Relaxed surfaces of MgIn3 (Pm-3m)

Miller indices refer to the conventional cell with roughly a = 4.6 Å. A slab's termination, or an adsorbate's site, needn't be the most stable one. Unless it was free, the lattice is the bulk crystal's, which may come from another functional.

A (111) slab (18 In and 6 Mg atoms), relaxed in r2SCAN+rVV10:
24
Lattice="6.4643 0 0 3.2322 5.5983 0 0 0 27.5352" pbc="T T F"
In 4.855 2.803 7.161
In 8.074 2.803 7.161
In 6.464 5.591 7.161
Mg 0 0 7.313
In 1.636 0.944 9.873
In 4.828 0.944 9.873
In 3.232 3.709 9.873
Mg 6.464 3.732 9.89
Mg 3.232 1.866 12.481
In 6.464 1.862 12.481
In 4.845 4.667 12.481
In 8.084 4.667 12.481
Mg 0 0 15.054
In 3.232 0.004 15.055
In 1.619 2.797 15.055
In 4.845 2.797 15.055
Mg 6.464 3.732 17.645
In 1.596 0.922 17.662
In 4.868 0.922 17.662
In 3.232 3.755 17.662
Mg 3.232 1.866 20.222
In 6.464 1.874 20.374
In 4.855 4.661 20.374
In 8.074 4.661 20.374

A (110) slab (30 In and 10 Mg atoms), relaxed in r2SCAN+rVV10:
40
Lattice="6.4643 0 0 0 9.1419 0 0 0 30.5008" pbc="T T F"
In 1.627 6.856 7.345
In 4.838 6.856 7.345
In 3.232 4.594 8.867
In 3.232 9.119 8.867
Mg 0 4.706 8.982
Mg 0 9.006 8.982
In 1.59 2.285 10.175
In 4.875 2.285 10.175
In 1.665 6.856 10.6
In 4.8 6.856 10.6
Mg 3.232 0.024 12.043
Mg 3.232 4.547 12.043
In 0 0.015 12.079
In 0 4.556 12.079
In 1.641 2.285 13.486
In 4.824 2.285 13.486
In 1.606 6.856 13.778
In 4.858 6.856 13.778
Mg 0 0 15.25
In 3.232 0 15.25
Mg 0 4.571 15.25
In 3.232 4.571 15.25
In 1.606 2.285 16.723
In 4.858 2.285 16.723
In 1.641 6.856 17.015
In 4.824 6.856 17.015
In 0 4.586 18.422
In 0 9.127 18.422
Mg 3.232 4.595 18.458
Mg 3.232 9.118 18.458
In 1.665 2.285 19.901
In 4.8 2.285 19.901
In 1.59 6.856 20.326
In 4.875 6.856 20.326
Mg 0 0.135 21.519
Mg 0 4.436 21.519
In 3.232 0.023 21.633
In 3.232 4.548 21.633
In 1.627 2.285 23.156
In 4.838 2.285 23.156

A (100) slab (9 In and 3 Mg atoms), relaxed in r2SCAN+rVV10 with the first 4 atoms held:
12
Lattice="4.571 0 0 0 4.571 0 0 0 25.7674" pbc="T T F"
Mg 0 0 11.741
In 2.285 2.285 11.741
In 2.285 0 14.026
In 0 2.285 14.026
In 2.285 2.285 7.036
Mg 0 0 7.277
In 2.285 0 9.457
In 0 2.285 9.457
Mg 0 0 16.274
In 2.285 2.285 16.309
In 2.285 0 18.637
In 0 2.285 18.637

A (311) slab (24 In and 8 Mg atoms), relaxed in r2SCAN+rVV10:
32
Lattice="6.4643 0 0 3.2322 10.7199 0 0 0 23.9874" pbc="T T F"
In 1.549 5.113 7.222
In 4.916 5.113 7.222
In 6.464 10.447 7.283
Mg 3.232 10.447 7.566
In 1.617 2.272 8.34
In 4.847 2.272 8.34
In 3.232 7.499 8.295
Mg 6.464 7.605 8.535
Mg 3.232 4.717 9.948
In 6.464 4.762 10.02
In 4.889 10.046 10.098
In 8.039 10.046 10.098
In 3.232 1.866 11.133
Mg 6.464 1.882 11.137
In 4.81 7.266 11.278
In 8.119 7.266 11.278
In 1.655 4.428 12.71
In 4.81 4.428 12.71
In 3.232 9.829 12.854
Mg 6.464 9.813 12.85
In 1.575 1.648 13.89
In 4.889 1.648 13.89
In 6.464 6.932 13.968
Mg 3.232 6.978 14.039
Mg 6.464 4.089 15.452
In 4.847 9.422 15.648
In 8.082 9.422 15.648
In 3.232 4.195 15.692
Mg 3.232 1.248 16.421
In 6.464 1.247 16.704
In 4.916 6.582 16.765
In 8.013 6.582 16.765

A (211) slab (42 In and 14 Mg atoms), relaxed in r2SCAN+rVV10:
56
Lattice="6.4643 0 0 0 15.8343 0 0 0 27.4026" pbc="T T F"
In 1.601 15.698 7.345
In 4.863 15.698 7.345
In 3.232 2.43 8.225
In 3.232 10.377 8.196
Mg 0 2.457 8.341
Mg 0 10.478 8.426
In 1.611 5.097 9.008
In 4.854 5.097 9.008
In 1.63 13.052 8.955
In 4.834 13.052 8.955
In 0 7.743 9.769
Mg 3.232 7.728 9.866
Mg 3.232 15.639 10.131
In 0 15.684 10.147
In 1.634 2.548 11.028
In 4.83 2.548 11.028
In 1.653 10.451 11.015
In 4.812 10.451 11.015
Mg 0 5.23 11.841
In 3.232 5.197 11.814
Mg 0 13.073 11.856
In 3.232 13.098 11.879
In 1.603 7.86 12.698
In 4.861 7.86 12.698
In 1.625 15.757 12.84
In 4.839 15.757 12.84
In 0 2.639 13.701
Mg 3.232 2.639 13.701
In 0 10.556 13.701
Mg 3.232 10.556 13.701
In 1.625 5.356 14.563
In 4.839 5.356 14.563
In 1.603 13.253 14.704
In 4.861 13.253 14.704
Mg 0 8.039 15.546
In 3.232 8.015 15.524
Mg 0 0.048 15.561
In 3.232 0.081 15.589
In 1.634 2.73 16.375
In 4.83 2.73 16.375
In 1.653 10.661 16.388
In 4.812 10.661 16.388
In 0 5.428 17.256
Mg 3.232 5.474 17.271
Mg 3.232 13.384 17.536
In 0 13.37 17.634
In 1.611 0.181 18.395
In 4.854 0.181 18.395
In 1.63 8.06 18.447
In 4.834 8.06 18.447
Mg 0 10.635 18.977
Mg 0 2.821 19.061
In 3.232 2.848 19.177
In 3.232 10.735 19.207
In 1.601 5.414 20.058
In 4.863 5.414 20.058

A (221) slab (42 In and 14 Mg atoms), relaxed in r2SCAN+rVV10:
56
Lattice="6.4643 0 0 0 19.3929 0 0 0 25.0056" pbc="T T F"
In 1.641 1.444 7.319
In 4.823 1.444 7.319
In 3.232 8.638 7.877
Mg 0 8.498 8.146
In 0 18.23 8.077
Mg 3.232 18.235 8.253
In 1.647 5.951 8.618
In 4.817 5.951 8.618
In 1.612 15.633 8.856
In 4.852 15.633 8.856
In 0 3.297 9.291
Mg 3.232 3.284 9.401
In 3.232 12.986 9.416
Mg 0 13.075 9.611
In 1.614 10.389 10.01
In 4.851 10.389 10.01
In 1.582 0.574 10.36
In 4.883 0.574 10.36
Mg 3.232 7.634 10.899
In 0 7.499 10.998
Mg 0 17.266 11.135
In 3.232 17.244 11.181
In 1.621 4.838 11.628
In 4.843 4.838 11.628
In 1.641 14.535 11.897
In 4.823 14.535 11.897
Mg 0 2.155 12.503
In 3.232 2.155 12.503
In 0 11.851 12.503
Mg 3.232 11.851 12.503
In 1.641 9.167 13.109
In 4.823 9.167 13.109
In 1.621 18.865 13.377
In 4.843 18.865 13.377
In 3.232 6.458 13.824
Mg 0 6.436 13.87
In 0 16.203 14.007
Mg 3.232 16.068 14.107
In 1.582 3.736 14.646
In 4.883 3.736 14.646
In 1.614 13.313 14.996
In 4.851 13.313 14.996
Mg 0 10.628 15.395
Mg 3.232 1.026 15.605
In 3.232 10.716 15.589
In 0 1.013 15.715
In 1.612 8.07 16.15
In 4.852 8.07 16.15
In 1.647 17.751 16.387
In 4.817 17.751 16.387
Mg 3.232 5.468 16.752
In 0 5.472 16.928
Mg 0 15.205 16.86
In 3.232 15.064 17.128
In 1.641 2.866 17.686
In 4.823 2.866 17.686

A (211) slab (21 In and 7 Mg atoms), relaxed in r2SCAN+rVV10 with the first 12 atoms held:
28
Lattice="6.4643 0 0 0 7.9171 0 0 0 26.4696" pbc="T T F"
In 1.616 2.639 10.902
In 4.848 2.639 10.902
Mg 0 5.278 11.835
In 3.232 5.278 11.835
In 1.616 0 12.768
In 4.848 0 12.768
In 0 2.639 13.701
Mg 3.232 2.639 13.701
In 1.616 5.278 14.634
In 4.848 5.278 14.634
Mg 0 0 15.567
In 3.232 0 15.567
In 1.601 7.846 7.263
In 4.863 7.846 7.263
In 3.232 2.498 8.115
Mg 0 2.547 8.193
In 1.605 5.182 8.876
In 4.86 5.182 8.876
Mg 3.232 7.803 10.04
In 0 7.858 10.063
In 1.648 2.671 16.39
In 4.816 2.671 16.39
Mg 3.232 5.354 17.499
In 0 5.378 17.622
In 1.639 0.059 18.368
In 4.825 0.059 18.368
Mg 0 2.634 18.984
In 3.232 2.733 19.214

A (310) slab (48 In and 16 Mg atoms), relaxed in r2SCAN+rVV10:
64
Lattice="9.1419 0 0 0 14.4546 0 0 0 25.9037" pbc="T T F"
In 2.285 11.915 7.437
In 2.285 4.695 7.474
In 0.153 2.629 8.053
In 4.418 2.629 8.053
Mg 0.23 9.786 8.189
Mg 4.341 9.786 8.189
In 6.856 0.547 8.448
In 2.285 7.568 8.385
In 2.285 0.422 8.477
In 6.856 7.91 8.476
Mg 4.704 5.686 9.234
Mg 9.009 5.686 9.234
In 4.695 12.845 9.176
In 9.018 12.845 9.176
In 6.856 3.433 9.829
In 6.856 10.74 9.868
In 2.285 3.43 10.346
In 2.285 10.667 10.346
Mg 0.048 1.219 10.839
Mg 4.523 1.219 10.839
In 0.048 8.47 10.893
In 4.523 8.47 10.893
In 6.856 6.386 11.399
In 2.285 13.528 11.396
In 2.285 6.397 11.465
In 6.856 13.7 11.485
In 4.632 4.329 12.208
In 9.081 4.329 12.208
Mg 4.65 11.547 12.177
Mg 9.063 11.547 12.177
In 6.856 2.225 12.798
In 6.856 9.385 12.756
In 2.285 2.112 13.105
In 2.285 9.406 13.148
In 0.061 0.007 13.696
In 4.51 0.007 13.696
Mg 0.079 7.244 13.727
Mg 4.492 7.244 13.727
In 2.285 5.091 14.419
In 6.856 12.394 14.439
In 6.856 5.263 14.508
In 2.285 12.405 14.505
In 4.619 10.321 15.011
In 9.094 10.321 15.011
Mg 4.619 3.117 15.065
Mg 9.094 3.117 15.065
In 6.856 0.906 15.558
In 6.856 8.124 15.558
In 2.285 8.051 16.036
In 2.285 0.903 16.075
In 0.124 5.946 16.727
In 4.447 5.946 16.727
Mg 0.133 13.105 16.67
Mg 4.438 13.105 16.67
In 6.856 3.914 17.427
In 2.285 10.881 17.428
In 2.285 3.79 17.456
In 6.856 11.223 17.519
Mg 4.801 9.005 17.715
Mg 8.912 9.005 17.715
In 4.724 1.708 17.851
In 8.989 1.708 17.851
In 6.856 14.097 18.43
In 6.856 6.876 18.467

A (221) slab (21 In and 7 Mg atoms), relaxed in r2SCAN+rVV10 with the first 12 atoms held:
28
Lattice="6.4643 0 0 3.2322 9.6965 0 0 0 24.2437" pbc="T T F"
In 1.616 0.539 10.217
In 4.848 0.539 10.217
Mg 3.232 7.542 10.979
In 6.464 7.542 10.979
In 1.616 4.848 11.741
In 4.848 4.848 11.741
In 3.232 2.155 12.503
Mg 6.464 2.155 12.503
In 4.848 9.158 13.265
In 8.08 9.158 13.265
In 3.232 6.464 14.026
Mg 6.464 6.464 14.026
In 1.641 1.528 7.23
In 4.823 1.528 7.23
In 3.232 8.559 7.926
Mg 6.464 8.55 8.042
In 4.849 5.923 8.677
In 8.08 5.923 8.677
In 6.464 3.249 9.352
Mg 3.232 3.297 9.43
In 1.616 3.663 14.909
In 4.848 3.663 14.909
Mg 3.232 0.996 15.481
In 6.464 1.035 15.574
In 4.876 8.09 16.321
In 8.052 8.09 16.321
Mg 3.232 5.515 16.875
In 6.464 5.405 17.043

A (110) slab (30 In and 10 Mg atoms), relaxed in r2SCAN+rVV10:
40
Lattice="6.4643 0 0 0 9.1419 0 0 0 30.5008" pbc="T T F"
In 0 0 7.342
Mg 3.232 0 7.607
In 1.588 2.285 8.837
In 4.876 2.285 8.837
In 1.588 6.857 8.837
In 4.876 6.857 8.837
In 3.232 4.571 10.219
Mg 0 4.571 10.262
Mg 0 0 10.588
In 3.232 0 10.652
In 1.625 2.326 12.043
In 4.84 2.326 12.043
In 1.625 6.816 12.043
In 4.84 6.816 12.043
In 0 4.571 13.555
Mg 3.232 4.571 13.565
In 0 0 13.725
Mg 3.232 0 13.75
In 1.616 2.285 15.25
In 4.848 2.285 15.25
In 1.616 6.856 15.25
In 4.848 6.856 15.25
Mg 0 4.571 16.751
In 3.232 4.571 16.775
Mg 0 0 16.936
In 3.232 0 16.946
In 1.607 2.245 18.458
In 4.857 2.245 18.458
In 1.607 6.897 18.458
In 4.857 6.897 18.458
In 0 4.571 19.848
Mg 3.232 4.571 19.913
Mg 3.232 0 20.239
In 0 0 20.282
In 1.644 2.286 21.664
In 4.82 2.286 21.664
In 1.644 6.856 21.664
In 4.82 6.856 21.664
Mg 0 4.571 22.894
In 3.232 4.571 23.159

A (210) slab (42 In and 14 Mg atoms), relaxed in r2SCAN+rVV10:
56
Lattice="9.1419 0 0 0 10.221 0 0 0 28.6494" pbc="T T F"
In 2.268 4.961 7.404
Mg 0.048 10.126 7.764
In 0.115 2.904 8.215
In 4.475 2.992 8.243
In 2.128 7.96 8.183
In 6.995 8.023 8.226
In 6.654 0.899 9.054
Mg 4.684 6.025 9.149
In 2.448 0.894 9.248
Mg 9.083 5.937 9.302
In 6.885 3.939 10.038
In 4.556 9.008 10.041
In 2.272 3.933 10.41
In 9.14 8.996 10.536
Mg 9.099 1.866 11.227
Mg 4.591 1.938 11.303
In 2.32 7.043 11.256
In 6.834 7.073 11.313
In 4.604 5.046 12.227
In 6.783 10.189 12.222
In 9.122 5.032 12.333
In 2.31 10.154 12.332
In 6.883 3.055 13.213
Mg 4.543 8.185 13.245
In 2.264 3.007 13.364
Mg 0.031 8.139 13.447
In 4.561 1.029 14.338
In 9.132 1.015 14.312
In 2.289 6.111 14.324
In 6.86 6.154 14.325
Mg 4.602 4.126 15.203
In 6.835 9.258 15.286
Mg 9.114 4.08 15.405
In 2.312 9.21 15.437
In 6.881 2.111 16.317
In 4.551 7.233 16.316
In 2.212 2.076 16.427
In 0.033 7.22 16.422
Mg 0.021 0.106 17.346
In 2.263 5.192 17.337
Mg 4.528 0.178 17.422
In 6.891 5.222 17.394
In 4.569 3.27 18.114
In 6.843 8.332 18.239
In 9.127 3.257 18.609
In 2.315 8.326 18.611
Mg 4.512 6.328 19.347
In 7.019 1.151 19.401
Mg 0.113 6.24 19.501
In 2.083 1.145 19.596
In 2.424 4.242 20.423
In 9.046 9.273 20.407
In 4.686 9.361 20.435
In 6.699 4.305 20.466
Mg 4.619 2.139 20.886
In 6.839 7.304 21.245

A (310) slab (24 In and 8 Mg atoms), relaxed in r2SCAN+rVV10 with the first 12 atoms held:
32
Lattice="4.571 0 0 0 14.4546 0 0 0 26.6265" pbc="T T F"
In 0 0 11.506
Mg 0 7.227 11.506
In 2.285 5.059 12.229
In 2.285 12.286 12.229
Mg 0 2.891 12.952
In 0 10.118 12.952
In 2.285 0.723 13.675
In 2.285 7.95 13.675
In 0 5.782 14.397
Mg 0 13.009 14.397
In 2.285 3.614 15.12
In 2.285 10.841 15.12
In 0 12.929 7.299
In 2.285 10.795 7.88
In 0 8.622 8.475
Mg 0 1.358 8.807
In 2.285 6.486 9.269
In 2.285 13.748 9.305
In 0 4.362 9.89
Mg 0 11.486 10.154
In 2.285 2.267 10.716
In 2.285 9.329 10.761
In 0 1.524 15.843
Mg 0 8.627 15.872
In 2.285 13.809 16.453
In 2.285 6.518 16.819
Mg 0 4.373 17.221
In 0 11.534 17.292
In 2.285 9.467 17.969
In 2.285 2.235 18.155
Mg 0 0.033 18.554
In 2.285 12.468 19.338
